Relaxed surfaces of GaSc3O6 (Ia-3)

Miller indices refer to the conventional cell with roughly a = 9.7 Å. A slab's termination, or an adsorbate's site, needn't be the most stable one. Unless it was free, the lattice is the bulk crystal's, which may come from another functional.

A (111) slab with CO added as an adsorbate (CGa12O73Sc36), relaxed in r2SCAN with the first 40 atoms held:
122
Lattice="13.7167 0 0 6.8584 11.879 0 0 0 22.4777" pbc="T T F"
O 13.715 1.832 6.217
O 8.411 10.971 6.236
O 19.025 10.979 6.259
O 6.66 7.962 6.538
O 3.471 1.791 6.552
O 6.635 1.962 6.625
O 10.423 2.12 6.555
O 8.62 4.719 6.596
O 5.245 5.123 6.61
O 11.659 4.792 6.762
O 17.467 7.736 6.784
O 11.997 11.265 6.759
Ga 13.725 0.028 6.859
Sc 8.548 2.695 6.977
Sc 4.934 3.086 6.973
Sc 7.045 6.053 6.961
Sc 10.658 0.163 7.139
Sc 1.666 2.586 7.122
Sc 8.251 9.134 7.116
Ga 6.734 0.149 7.34
Sc 12.215 2.832 7.274
Ga 10.128 5.659 7.314
Ga 3.647 5.964 7.335
Sc 18.89 9.17 7.302
Sc 10.045 11.763 7.273
Sc 13.341 5.795 7.503
Sc 15.761 8.674 7.509
Sc 12.054 9.338 7.518
O 15.176 6.676 7.558
O 12.002 7.332 7.58
O 14.084 9.851 7.563
O 8.598 0.613 7.714
O 3.092 4.131 7.7
O 8.895 7.106 7.659
O 13.992 3.85 7.995
O 10.043 9.705 7.992
O 17.108 10.204 8.008
O 1.538 0.903 8.213
O 12.164 0.916 8.222
O 6.879 10.013 8.255
O 5.354 3.028 8.981
O 8.419 3.126 8.985
O 6.788 5.742 8.979
O 10.354 5.596 9.24
O 6.526 0.096 9.276
O 3.684 6.177 9.266
O 11.902 3.311 9.482
O 13.378 5.922 9.521
O 15.61 8.628 9.517
O 18.614 8.662 9.516
O 12.151 9.236 9.535
O 10.615 11.801 9.463
Sc 3.658 4.122 9.748
Sc 8.593 6.648 9.733
Sc 11.717 7.172 9.749
Sc 8.312 1.108 9.758
Sc 15.371 6.57 9.779
Sc 14.062 10.023 9.795
Ga 6.854 3.962 9.986
Ga 13.712 3.97 9.98
Ga 10.269 9.906 9.984
Ga 17.149 9.902 9.999
Sc 1.99 0.752 10.183
Sc 5.113 1.272 10.218
Sc 12.066 1.359 10.192
Sc 10.053 3.798 10.225
Sc 5.395 6.811 10.238
Sc 6.527 9.775 10.23
O 14.055 2.005 10.446
O 18.668 11.183 10.447
O 15.523 4.618 10.489
O 9.943 8.005 10.465
O 8.427 10.595 10.468
O 15.668 11.136 10.511
O 10.031 1.744 10.711
O 3.347 2.318 10.698
O 7.19 7.804 10.731
O 6.912 2.192 10.991
O 5.289 4.794 10.998
O 8.363 4.907 10.989
O 12.127 7.003 11.724
O 15.317 7.027 11.744
O 13.725 9.685 11.769
O 13.429 4.084 11.969
O 17.198 9.598 11.987
O 10.523 10.076 11.972
O 4.828 0.77 12.258
O 10.615 3.783 12.28
O 5.149 7.298 12.313
O 1.847 0.675 12.397
O 12.264 1.266 12.408
O 6.529 10.105 12.421
Sc 14.091 2.159 12.455
Sc 8.534 10.507 12.52
Sc 18.533 11.157 12.465
Ga 10.052 1.956 12.644
Ga 3.482 2.15 12.631
Sc 15.215 5.107 12.688
Ga 7.015 7.638 12.653
Sc 10.521 8.022 12.664
Sc 15.42 10.626 12.711
Sc 12.042 5.353 12.839
Sc 12.317 10.646 12.835
Sc 16.797 7.761 12.865
Sc 6.628 1.853 12.995
Sc 8.79 4.8 13.001
Sc 5.132 5.156 13.012
Ga 13.724 7.945 13.107
O 9.968 0.197 13.223
O 2.025 3.165 13.208
O 8.546 8.508 13.196
O 8.445 2.776 13.356
O 5.015 3.13 13.357
O 17.008 5.795 13.434
O 7.069 5.863 13.384
O 10.229 6.127 13.422
O 13.899 11.819 13.418
O 13.712 6.135 13.719
O 12.133 8.822 13.737
O 15.298 8.822 13.759
C 9.069 10.514 15.074
O 9.194 10.258 16.161

A (111) slab with CO added as an adsorbate (CGa12O73Sc36), relaxed in r2SCAN with the first 40 atoms held:
122
Lattice="13.7167 0 0 6.8584 11.879 0 0 0 22.4777" pbc="T T F"
O 13.715 1.832 6.217
O 8.411 10.971 6.236
O 19.025 10.979 6.259
O 6.66 7.962 6.538
O 3.471 1.791 6.552
O 6.635 1.962 6.625
O 10.423 2.12 6.555
O 8.62 4.719 6.596
O 5.245 5.123 6.61
O 11.659 4.792 6.762
O 17.467 7.736 6.784
O 11.997 11.265 6.759
Ga 13.725 0.028 6.859
Sc 8.548 2.695 6.977
Sc 4.934 3.086 6.973
Sc 7.045 6.053 6.961
Sc 10.658 0.163 7.139
Sc 1.666 2.586 7.122
Sc 8.251 9.134 7.116
Ga 6.734 0.149 7.34
Sc 12.215 2.832 7.274
Ga 10.128 5.659 7.314
Ga 3.647 5.964 7.335
Sc 18.89 9.17 7.302
Sc 10.045 11.763 7.273
Sc 13.341 5.795 7.503
Sc 15.761 8.674 7.509
Sc 12.054 9.338 7.518
O 15.176 6.676 7.558
O 12.002 7.332 7.58
O 14.084 9.851 7.563
O 8.598 0.613 7.714
O 3.092 4.131 7.7
O 8.895 7.106 7.659
O 13.992 3.85 7.995
O 10.043 9.705 7.992
O 17.108 10.204 8.008
O 1.538 0.903 8.213
O 12.164 0.916 8.222
O 6.879 10.013 8.255
O 5.351 3.026 8.983
O 8.415 3.128 8.982
O 6.788 5.744 8.98
O 10.355 5.6 9.24
O 6.524 0.096 9.276
O 3.685 6.174 9.268
O 11.905 3.313 9.481
O 13.378 5.919 9.524
O 15.608 8.626 9.517
O 18.612 8.658 9.513
O 12.15 9.237 9.535
O 10.61 11.802 9.469
Sc 3.659 4.121 9.748
Sc 8.594 6.651 9.734
Sc 8.312 1.109 9.757
Sc 15.37 6.568 9.774
Sc 11.719 7.173 9.752
Sc 14.061 10.025 9.795
Ga 6.856 3.962 9.986
Ga 13.714 3.958 9.988
Ga 10.277 9.907 9.983
Ga 17.143 9.902 9.994
Sc 1.981 0.764 10.188
Sc 5.113 1.27 10.22
Sc 12.066 1.363 10.19
Sc 10.052 3.8 10.22
Sc 5.398 6.81 10.24
Sc 6.513 9.774 10.224
O 18.658 11.183 10.437
O 14.049 1.995 10.47
O 15.522 4.615 10.487
O 9.944 8.008 10.47
O 8.422 10.597 10.459
O 15.665 11.136 10.511
O 10.03 1.747 10.7
O 3.346 2.315 10.704
O 7.192 7.807 10.734
O 6.913 2.192 10.99
O 5.291 4.793 10.999
O 8.364 4.907 10.987
O 12.138 7.013 11.729
O 15.317 7.025 11.74
O 13.721 9.686 11.766
O 13.437 4.073 11.983
O 17.194 9.59 11.979
O 10.523 10.081 11.976
O 4.832 0.774 12.263
O 10.626 3.798 12.263
O 5.158 7.298 12.32
O 1.824 0.654 12.44
O 12.203 1.287 12.395
O 6.517 10.117 12.399
Sc 14.076 2.149 12.516
Sc 8.519 10.496 12.476
Sc 18.517 11.15 12.454
Ga 10.105 1.943 12.634
Ga 3.513 2.16 12.635
Sc 15.221 5.107 12.673
Ga 7.028 7.633 12.659
Sc 10.517 8.03 12.681
Sc 15.416 10.62 12.71
Sc 12.043 5.355 12.831
Sc 12.317 10.645 12.843
Sc 16.798 7.758 12.864
Sc 6.655 1.853 12.996
Sc 8.803 4.791 12.997
Sc 5.142 5.16 13.013
Ga 13.719 7.936 13.094
O 9.96 0.18 13.225
O 2.054 3.168 13.201
O 8.542 8.533 13.204
O 8.479 2.765 13.347
O 5.043 3.135 13.361
O 17.013 5.792 13.428
O 7.082 5.86 13.382
O 10.233 6.129 13.424
O 13.901 11.816 13.42
O 13.72 6.126 13.717
O 12.14 8.819 13.738
O 15.294 8.813 13.753
C 13.942 2.251 15.095
O 14.144 2.364 16.195

A (111) slab with CO added as an adsorbate (CGa12O73Sc36), relaxed in r2SCAN with the first 40 atoms held:
122
Lattice="13.7167 0 0 6.8584 11.879 0 0 0 22.4777" pbc="T T F"
O 13.715 1.832 6.217
O 8.411 10.971 6.236
O 19.025 10.979 6.259
O 6.66 7.962 6.538
O 3.471 1.791 6.552
O 6.635 1.962 6.625
O 10.423 2.12 6.555
O 8.62 4.719 6.596
O 5.245 5.123 6.61
O 11.659 4.792 6.762
O 17.467 7.736 6.784
O 11.997 11.265 6.759
Ga 13.725 0.028 6.859
Sc 8.548 2.695 6.977
Sc 4.934 3.086 6.973
Sc 7.045 6.053 6.961
Sc 10.658 0.163 7.139
Sc 1.666 2.586 7.122
Sc 8.251 9.134 7.116
Ga 6.734 0.149 7.34
Sc 12.215 2.832 7.274
Ga 10.128 5.659 7.314
Ga 3.647 5.964 7.335
Sc 18.89 9.17 7.302
Sc 10.045 11.763 7.273
Sc 13.341 5.795 7.503
Sc 15.761 8.674 7.509
Sc 12.054 9.338 7.518
O 15.176 6.676 7.558
O 12.002 7.332 7.58
O 14.084 9.851 7.563
O 8.598 0.613 7.714
O 3.092 4.131 7.7
O 8.895 7.106 7.659
O 13.992 3.85 7.995
O 10.043 9.705 7.992
O 17.108 10.204 8.008
O 1.538 0.903 8.213
O 12.164 0.916 8.222
O 6.879 10.013 8.255
O 5.334 3.003 8.996
O 8.418 3.126 8.972
O 6.796 5.739 8.973
O 10.357 5.61 9.242
O 6.531 0.086 9.277
O 3.686 6.157 9.276
O 11.881 3.308 9.443
O 13.378 5.924 9.518
O 15.609 8.612 9.515
O 18.612 8.652 9.499
O 12.148 9.25 9.538
O 10.598 11.835 9.497
Sc 8.33 1.097 9.749
Sc 8.598 6.655 9.737
Sc 3.665 4.109 9.783
Sc 15.373 6.552 9.766
Sc 11.712 7.182 9.753
Sc 14.063 10.015 9.803
Ga 6.873 3.953 9.988
Ga 13.69 3.97 9.968
Ga 10.276 9.926 9.995
Ga 17.145 9.882 9.991
Sc 1.962 0.788 10.247
Sc 5.14 1.262 10.228
Sc 12.037 1.354 10.155
Sc 10.051 3.806 10.215
Sc 5.408 6.802 10.225
Sc 6.526 9.758 10.206
O 14.006 2.027 10.436
O 15.521 4.595 10.505
O 9.941 8.027 10.473
O 8.426 10.591 10.462
O 15.68 11.118 10.507
O 18.687 11.173 10.46
O 10.037 1.742 10.692
O 7.19 7.809 10.715
O 3.396 2.335 10.884
O 6.974 2.183 10.98
O 5.32 4.787 10.984
O 8.365 4.906 10.984
O 12.122 7.022 11.72
O 15.296 7.015 11.734
O 13.738 9.659 11.781
O 13.407 4.107 11.928
O 17.211 9.545 11.968
O 10.531 10.128 12
O 10.646 3.83 12.223
O 5 0.741 12.264
O 5.137 7.281 12.3
O 1.515 0.617 12.361
O 12.13 1.3 12.417
O 6.49 9.943 12.422
Sc 13.929 2.135 12.469
Sc 8.51 10.495 12.487
Sc 18.521 11.085 12.461
Ga 10.18 1.927 12.63
Sc 15.136 5.143 12.676
Ga 7.004 7.758 12.651
Sc 10.52 8.054 12.688
Sc 15.449 10.574 12.725
Ga 3.898 2.168 12.767
Sc 12.017 5.371 12.826
Sc 16.808 7.702 12.849
Sc 12.358 10.634 12.888
Sc 6.854 1.805 12.999
Sc 8.811 4.818 12.995
Sc 5.23 5.2 12.987
Ga 13.725 7.955 13.09
O 9.983 0.132 13.196
O 8.579 8.557 13.212
O 3.292 5.67 13.333
O 7.123 5.956 13.35
O 8.606 2.754 13.371
O 5.396 3.197 13.359
O 10.226 6.145 13.424
O 13.976 11.753 13.48
O 15.209 3.22 13.73
O 13.7 6.154 13.702
O 12.148 8.814 13.751
O 15.334 8.768 13.758
C 2.502 2.422 14.149
O 2.495 1.871 15.219

A (111) slab with CO added as an adsorbate (CGa12O73Sc36), relaxed in r2SCAN with the first 40 atoms held:
122
Lattice="13.7167 0 0 6.8584 11.879 0 0 0 22.4777" pbc="T T F"
O 13.715 1.832 6.217
O 8.411 10.971 6.236
O 19.025 10.979 6.259
O 6.66 7.962 6.538
O 3.471 1.791 6.552
O 6.635 1.962 6.625
O 10.423 2.12 6.555
O 8.62 4.719 6.596
O 5.245 5.123 6.61
O 11.659 4.792 6.762
O 17.467 7.736 6.784
O 11.997 11.265 6.759
Ga 13.725 0.028 6.859
Sc 8.548 2.695 6.977
Sc 4.934 3.086 6.973
Sc 7.045 6.053 6.961
Sc 10.658 0.163 7.139
Sc 1.666 2.586 7.122
Sc 8.251 9.134 7.116
Ga 6.734 0.149 7.34
Sc 12.215 2.832 7.274
Ga 10.128 5.659 7.314
Ga 3.647 5.964 7.335
Sc 18.89 9.17 7.302
Sc 10.045 11.763 7.273
Sc 13.341 5.795 7.503
Sc 15.761 8.674 7.509
Sc 12.054 9.338 7.518
O 15.176 6.676 7.558
O 12.002 7.332 7.58
O 14.084 9.851 7.563
O 8.598 0.613 7.714
O 3.092 4.131 7.7
O 8.895 7.106 7.659
O 13.992 3.85 7.995
O 10.043 9.705 7.992
O 17.108 10.204 8.008
O 1.538 0.903 8.213
O 12.164 0.916 8.222
O 6.879 10.013 8.255
O 5.353 3.029 8.981
O 8.421 3.126 8.984
O 6.788 5.742 8.979
O 10.351 5.594 9.238
O 6.525 0.094 9.277
O 3.683 6.176 9.269
O 11.904 3.311 9.485
O 13.379 5.922 9.52
O 15.607 8.628 9.519
O 18.611 8.659 9.513
O 12.15 9.233 9.537
O 10.615 11.8 9.463
Sc 3.658 4.123 9.749
Sc 8.591 6.649 9.733
Sc 11.711 7.167 9.746
Sc 8.312 1.106 9.757
Sc 15.369 6.572 9.779
Sc 14.056 10.02 9.812
Ga 6.856 3.962 9.986
Ga 13.711 3.971 9.984
Ga 10.28 9.903 9.981
Ga 17.143 9.903 9.998
Sc 1.993 0.757 10.18
Sc 5.115 1.272 10.216
Sc 12.066 1.359 10.194
Sc 10.052 3.799 10.227
Sc 5.396 6.81 10.241
Sc 6.513 9.772 10.223
O 18.66 11.184 10.442
O 14.059 2.001 10.451
O 15.522 4.621 10.492
O 9.938 8.01 10.462
O 8.423 10.595 10.459
O 15.663 11.136 10.514
O 10.031 1.744 10.712
O 3.344 2.316 10.699
O 7.19 7.806 10.733
O 6.914 2.195 10.988
O 5.291 4.794 10.999
O 8.364 4.908 10.991
O 12.103 6.976 11.712
O 15.304 7.036 11.748
O 13.723 9.678 11.788
O 13.427 4.076 11.973
O 17.195 9.597 11.982
O 10.527 10.076 11.973
O 4.834 0.775 12.248
O 10.613 3.781 12.284
O 5.151 7.301 12.316
O 1.854 0.657 12.419
O 12.268 1.259 12.404
O 6.521 10.098 12.401
Sc 14.092 2.154 12.461
Sc 8.527 10.494 12.473
Sc 18.529 11.155 12.461
Ga 10.046 1.956 12.645
Ga 3.485 2.147 12.635
Sc 15.213 5.105 12.687
Ga 7.02 7.651 12.66
Sc 10.52 8.016 12.668
Sc 15.417 10.623 12.714
Sc 12.04 5.349 12.846
Sc 16.801 7.763 12.866
Sc 12.292 10.668 12.876
Sc 6.629 1.859 12.991
Sc 8.789 4.803 13.004
Sc 5.135 5.159 13.012
Ga 13.747 7.947 13.087
O 9.969 0.197 13.223
O 2.025 3.16 13.207
O 8.549 8.534 13.202
O 8.442 2.779 13.359
O 5.016 3.131 13.359
O 17.008 5.794 13.424
O 7.072 5.873 13.384
O 10.224 6.126 13.433
O 13.907 11.829 13.416
O 13.716 6.135 13.71
O 12.148 8.782 13.731
O 15.315 8.824 13.771
C 11.474 10.886 15.263
O 11.302 10.716 16.361

A (111) slab with CO added as an adsorbate (CGa12O73Sc36), relaxed in r2SCAN with the first 40 atoms held:
122
Lattice="13.7167 0 0 6.8584 11.879 0 0 0 22.4777" pbc="T T F"
O 13.715 1.832 6.217
O 8.411 10.971 6.236
O 19.025 10.979 6.259
O 6.66 7.962 6.538
O 3.471 1.791 6.552
O 6.635 1.962 6.625
O 10.423 2.12 6.555
O 8.62 4.719 6.596
O 5.245 5.123 6.61
O 11.659 4.792 6.762
O 17.467 7.736 6.784
O 11.997 11.265 6.759
Ga 13.725 0.028 6.859
Sc 8.548 2.695 6.977
Sc 4.934 3.086 6.973
Sc 7.045 6.053 6.961
Sc 10.658 0.163 7.139
Sc 1.666 2.586 7.122
Sc 8.251 9.134 7.116
Ga 6.734 0.149 7.34
Sc 12.215 2.832 7.274
Ga 10.128 5.659 7.314
Ga 3.647 5.964 7.335
Sc 18.89 9.17 7.302
Sc 10.045 11.763 7.273
Sc 13.341 5.795 7.503
Sc 15.761 8.674 7.509
Sc 12.054 9.338 7.518
O 15.176 6.676 7.558
O 12.002 7.332 7.58
O 14.084 9.851 7.563
O 8.598 0.613 7.714
O 3.092 4.131 7.7
O 8.895 7.106 7.659
O 13.992 3.85 7.995
O 10.043 9.705 7.992
O 17.108 10.204 8.008
O 1.538 0.903 8.213
O 12.164 0.916 8.222
O 6.879 10.013 8.255
O 5.352 3.026 8.983
O 8.417 3.126 8.983
O 6.788 5.744 8.979
O 10.357 5.6 9.242
O 6.524 0.097 9.276
O 3.687 6.174 9.266
O 11.904 3.311 9.481
O 13.38 5.92 9.523
O 15.608 8.628 9.516
O 18.61 8.66 9.514
O 12.152 9.234 9.536
O 10.615 11.801 9.466
Sc 3.659 4.121 9.748
Sc 8.596 6.651 9.733
Sc 8.311 1.109 9.757
Sc 15.375 6.568 9.773
Sc 11.726 7.17 9.769
Sc 14.061 10.025 9.794
Ga 6.854 3.963 9.985
Ga 13.711 3.97 9.983
Ga 10.28 9.902 9.982
Ga 17.144 9.903 9.997
Sc 1.991 0.756 10.182
Sc 5.113 1.272 10.223
Sc 12.063 1.361 10.19
Sc 10.052 3.8 10.219
Sc 5.398 6.811 10.241
Sc 6.513 9.773 10.224
O 18.659 11.186 10.442
O 14.055 1.999 10.453
O 15.523 4.614 10.486
O 9.947 8.004 10.473
O 8.424 10.592 10.456
O 15.665 11.136 10.51
O 10.031 1.744 10.707
O 3.345 2.316 10.704
O 7.192 7.806 10.732
O 6.912 2.192 10.992
O 5.29 4.794 10.999
O 8.36 4.906 10.984
O 12.147 7.012 11.75
O 15.328 7.023 11.733
O 13.719 9.687 11.766
O 13.43 4.081 11.973
O 17.196 9.597 11.983
O 10.525 10.081 11.97
O 4.827 0.776 12.265
O 10.613 3.79 12.266
O 5.154 7.301 12.316
O 1.836 0.654 12.416
O 12.247 1.277 12.41
O 6.519 10.107 12.398
Sc 14.088 2.154 12.462
Sc 8.523 10.494 12.473
Sc 18.525 11.155 12.46
Ga 10.068 1.953 12.641
Ga 3.493 2.158 12.639
Sc 15.22 5.108 12.678
Ga 7.024 7.645 12.659
Sc 10.524 8.028 12.682
Sc 15.418 10.624 12.71
Sc 12.315 10.648 12.845
Sc 12.035 5.32 12.876
Sc 16.796 7.762 12.865
Sc 6.636 1.855 12.997
Sc 8.788 4.798 12.992
Sc 5.137 5.163 13.013
Ga 13.71 7.946 13.072
O 9.965 0.193 13.222
O 2.026 3.16 13.207
O 8.544 8.536 13.203
O 8.455 2.774 13.356
O 5.024 3.137 13.36
O 17.011 5.794 13.431
O 7.075 5.868 13.383
O 10.216 6.132 13.415
O 13.901 11.822 13.416
O 13.739 6.148 13.718
O 12.135 8.83 13.744
O 15.291 8.82 13.744
C 12.246 4.555 15.289
O 12.47 4.542 16.391

A (111) slab with H2O added as an adsorbate (Ga12H2O73Sc36), relaxed in r2SCAN with the first 40 atoms held:
123
Lattice="13.7167 0 0 6.8584 11.879 0 0 0 22.4777" pbc="T T F"
O 13.715 1.832 6.217
O 8.411 10.971 6.236
O 19.025 10.979 6.259
O 6.66 7.962 6.538
O 3.471 1.791 6.552
O 6.635 1.962 6.625
O 10.423 2.12 6.555
O 8.62 4.719 6.596
O 5.245 5.123 6.61
O 11.659 4.792 6.762
O 17.467 7.736 6.784
O 11.997 11.265 6.759
Ga 13.725 0.028 6.859
Sc 8.548 2.695 6.977
Sc 4.934 3.086 6.973
Sc 7.045 6.053 6.961
Sc 10.658 0.163 7.139
Sc 1.666 2.586 7.122
Sc 8.251 9.134 7.116
Ga 6.734 0.149 7.34
Sc 12.215 2.832 7.274
Ga 10.128 5.659 7.314
Ga 3.647 5.964 7.335
Sc 18.89 9.17 7.302
Sc 10.045 11.763 7.273
Sc 13.341 5.795 7.503
Sc 15.761 8.674 7.509
Sc 12.054 9.338 7.518
O 15.176 6.676 7.558
O 12.002 7.332 7.58
O 14.084 9.851 7.563
O 8.598 0.613 7.714
O 3.092 4.131 7.7
O 8.895 7.106 7.659
O 13.992 3.85 7.995
O 10.043 9.705 7.992
O 17.108 10.204 8.008
O 1.538 0.903 8.213
O 12.164 0.916 8.222
O 6.879 10.013 8.255
O 5.353 3.032 8.979
O 8.422 3.126 8.983
O 6.786 5.742 8.978
O 10.35 5.592 9.237
O 6.526 0.091 9.278
O 3.682 6.178 9.268
O 11.904 3.31 9.483
O 13.379 5.921 9.519
O 15.605 8.629 9.521
O 18.612 8.662 9.517
O 12.15 9.231 9.536
O 10.616 11.802 9.459
Sc 3.657 4.124 9.749
Sc 8.59 6.648 9.73
Sc 11.71 7.164 9.741
Sc 8.312 1.104 9.756
Sc 15.369 6.573 9.778
Sc 14.051 10.016 9.822
Ga 6.856 3.964 9.983
Ga 13.711 3.97 9.982
Ga 10.281 9.904 9.983
Ga 17.143 9.904 10
Sc 1.994 0.756 10.18
Sc 5.114 1.275 10.208
Sc 12.066 1.359 10.193
Sc 10.053 3.797 10.225
Sc 5.395 6.813 10.241
Sc 6.52 9.775 10.229
O 18.659 11.184 10.443
O 14.058 1.998 10.451
O 15.522 4.623 10.492
O 9.938 8.004 10.458
O 8.429 10.595 10.468
O 15.658 11.133 10.522
O 10.031 1.741 10.71
O 3.344 2.318 10.697
O 7.189 7.805 10.732
O 6.915 2.2 10.981
O 5.29 4.796 10.998
O 8.364 4.908 10.988
O 12.108 6.976 11.706
O 15.3 7.041 11.748
O 13.708 9.675 11.806
O 13.428 4.075 11.969
O 17.195 9.597 11.985
O 10.536 10.07 11.964
O 4.84 0.78 12.235
O 10.616 3.781 12.279
O 5.154 7.302 12.319
O 1.865 0.666 12.414
O 12.259 1.268 12.407
O 6.532 10.12 12.405
Sc 14.091 2.154 12.46
Sc 8.542 10.498 12.491
Sc 18.53 11.155 12.463
Ga 10.059 1.952 12.644
Ga 3.478 2.142 12.634
Sc 15.213 5.103 12.685
Ga 7.025 7.638 12.658
Sc 10.518 8.008 12.651
Sc 15.413 10.624 12.718
Sc 12.043 5.349 12.842
Sc 16.8 7.765 12.868
Sc 12.275 10.707 12.892
Sc 6.633 1.867 12.981
Sc 8.792 4.798 13
Sc 5.133 5.156 13.01
Ga 13.748 7.945 13.072
O 9.97 0.194 13.228
O 2.022 3.163 13.207
O 8.55 8.526 13.191
O 8.45 2.777 13.357
O 5.012 3.128 13.358
O 17.008 5.795 13.423
O 7.072 5.863 13.385
O 10.225 6.123 13.427
O 13.91 11.841 13.417
O 13.718 6.131 13.708
O 12.141 8.743 13.751
O 15.313 8.824 13.775
H 11.614 9.833 14.961
O 11.323 10.79 14.967
H 11.799 11.23 15.678

A (111) slab with H2O added as an adsorbate (Ga12H2O73Sc36), relaxed in r2SCAN with the first 40 atoms held:
123
Lattice="13.7167 0 0 6.8584 11.879 0 0 0 22.4777" pbc="T T F"
O 13.715 1.832 6.217
O 8.411 10.971 6.236
O 19.025 10.979 6.259
O 6.66 7.962 6.538
O 3.471 1.791 6.552
O 6.635 1.962 6.625
O 10.423 2.12 6.555
O 8.62 4.719 6.596
O 5.245 5.123 6.61
O 11.659 4.792 6.762
O 17.467 7.736 6.784
O 11.997 11.265 6.759
Ga 13.725 0.028 6.859
Sc 8.548 2.695 6.977
Sc 4.934 3.086 6.973
Sc 7.045 6.053 6.961
Sc 10.658 0.163 7.139
Sc 1.666 2.586 7.122
Sc 8.251 9.134 7.116
Ga 6.734 0.149 7.34
Sc 12.215 2.832 7.274
Ga 10.128 5.659 7.314
Ga 3.647 5.964 7.335
Sc 18.89 9.17 7.302
Sc 10.045 11.763 7.273
Sc 13.341 5.795 7.503
Sc 15.761 8.674 7.509
Sc 12.054 9.338 7.518
O 15.176 6.676 7.558
O 12.002 7.332 7.58
O 14.084 9.851 7.563
O 8.598 0.613 7.714
O 3.092 4.131 7.7
O 8.895 7.106 7.659
O 13.992 3.85 7.995
O 10.043 9.705 7.992
O 17.108 10.204 8.008
O 1.538 0.903 8.213
O 12.164 0.916 8.222
O 6.879 10.013 8.255
O 5.381 3.043 8.957
O 8.416 3.132 8.969
O 6.787 5.797 8.972
O 6.551 0.083 9.28
O 10.333 5.625 9.252
O 3.66 6.187 9.255
O 11.914 3.293 9.488
O 13.361 5.927 9.525
O 15.613 8.615 9.524
O 18.605 8.704 9.498
O 12.163 9.236 9.534
O 10.613 11.788 9.466
Sc 3.662 4.126 9.728
Sc 8.333 1.117 9.754
Sc 15.346 6.549 9.802
Sc 8.568 6.681 9.766
Sc 11.71 7.18 9.755
Sc 14.07 10.026 9.801
Ga 13.686 3.942 10.047
Ga 6.853 3.968 9.969
Ga 10.311 9.933 10.017
Ga 17.133 9.885 9.967
Sc 6.567 9.782 10.139
Sc 2.019 0.805 10.189
Sc 5.148 1.275 10.216
Sc 12.064 1.347 10.239
Sc 10.048 3.812 10.211
Sc 5.359 6.804 10.22
O 15.508 4.587 10.485
O 9.914 8.057 10.461
O 15.744 11.108 10.527
O 14.034 1.894 10.591
O 8.336 10.678 10.607
O 10.018 1.752 10.688
O 3.406 2.35 10.659
O 18.884 11.157 10.714
O 7.115 7.865 10.84
O 6.95 2.208 10.97
O 5.297 4.779 10.963
O 8.315 4.934 10.964
O 12.121 7.064 11.737
O 15.223 6.968 11.782
O 13.74 9.736 11.756
H 18.08 8.875 11.949
O 17.291 9.464 11.944
O 13.361 4.08 11.966
O 10.576 10.134 11.961
O 4.981 0.775 12.198
O 10.541 3.904 12.205
O 4.865 7.198 12.151
O 2.249 0.761 12.349
O 12.022 1.518 12.445
Ga 10.123 1.968 12.633
Ga 3.503 2.18 12.611
Sc 8.615 10.711 12.612
Sc 14.104 1.848 12.65
Sc 15.095 4.985 12.703
Sc 10.475 8.1 12.681
Sc 11.986 5.367 12.816
Ga 6.923 7.755 12.786
Sc 15.428 10.633 12.754
Sc 12.36 10.675 12.841
Sc 18.727 11.316 12.761
Sc 6.666 1.855 12.972
Sc 8.752 4.84 12.962
Sc 5.069 5.172 12.965
Sc 16.661 7.576 12.995
Ga 13.656 7.903 13.085
O 10.012 0.136 13.229
O 1.938 3.096 13.229
O 8.509 8.719 13.17
O 8.499 2.781 13.336
O 5.016 3.133 13.321
O 6.931 11.684 13.269
O 6.974 5.966 13.362
O 10.143 6.201 13.386
O 16.92 5.68 13.518
O 5.84 9.238 13.473
O 13.975 11.824 13.453
O 13.644 6.102 13.748
O 12.12 8.846 13.734
O 15.241 8.816 13.745
H 6.467 9.684 14.06
